Relaxed crystal structures

CaTiSiO5 (Cmme), relaxed in r2SCAN:
{"group": "Cmme", "cell": {"a": 9.078, "b": 8.963, "c": 5.251}, "sites": [["Ca", "4d", 0, 0, 0.5], ["Ti", "4g", 0, 0.25, 0.0588], ["Si", "4a", 0.25, 0, 0], ["O", "4g", 0, 0.25, 0.7329], ["O", "16o", 0.1443, 0.3983, 0.1804]]}

CaTi2O5 (Cmcm), relaxed in r2SCAN:
{"group": "Cmcm", "cell": {"a": 3.769, "b": 11.014, "c": 11.429}, "sites": [["Ca", "4c", 0, 0.905, 0.25], ["Ti", "8f", 0, 0.2065, 0.0973], ["O", "8f", 0, 0.0567, 0.12], ["O", "8f", 0, 0.2377, 0.5758], ["O", "4c", 0, 0.2875, 0.25]]}

CaZrTiO5 (Pmn21), relaxed in r2SCAN:
{"group": "Pmn2_1", "cell": {"a": 3.734, "b": 4.797, "c": 11.761}, "sites": [["Ca", "2a", 0, 0.1951, 0.75], ["Ti", "2a", 0, 0.3485, 0.4025], ["Zr", "2a", 0, 0.3449, 0.0871], ["O", "2a", 0, 0.4762, 0.2522], ["O", "2a", 0, 0.4883, 0.5687], ["O", "2a", 0, 0.5178, 0.9149], ["O", "2a", 0, -0.0082, 0.3867], ["O", "2a", 0, -0.0362, 0.1286]]}

SrZrTiO5 (Pmn21), relaxed in r2SCAN:
{"group": "Pmn2_1", "cell": {"a": 3.999, "b": 4.071, "c": 12.721}, "sites": [["Sr", "2a", 0, 0.0687, 0.75], ["Ti", "2a", 0, 0.4133, 0.3902], ["Zr", "2a", 0, 0.4531, 0.0766], ["O", "2a", 0, 0.4791, 0.2434], ["O", "2a", 0, 0.4982, 0.5476], ["O", "2a", 0, 0.5212, 0.9036], ["O", "2a", 0, -0.0144, 0.3824], ["O", "2a", 0, -0.028, 0.1079]]}

CaTiMoO5 (Pmn21), relaxed in r2SCAN:
{"group": "Pmn2_1", "cell": {"a": 3.621, "b": 4.984, "c": 11.673}, "sites": [["Ca", "2a", 0, 0.1665, 0.75], ["Ti", "2a", 0, 0.3766, 0.3929], ["Mo", "2a", 0, 0.3739, 0.0857], ["O", "2a", 0, 0.5266, 0.2449], ["O", "2a", 0, 0.4366, 0.5687], ["O", "2a", 0, 0.4874, 0.9157], ["O", "2a", 0, 0.0377, 0.3595], ["O", "2a", 0, 0.0343, 0.111]]}
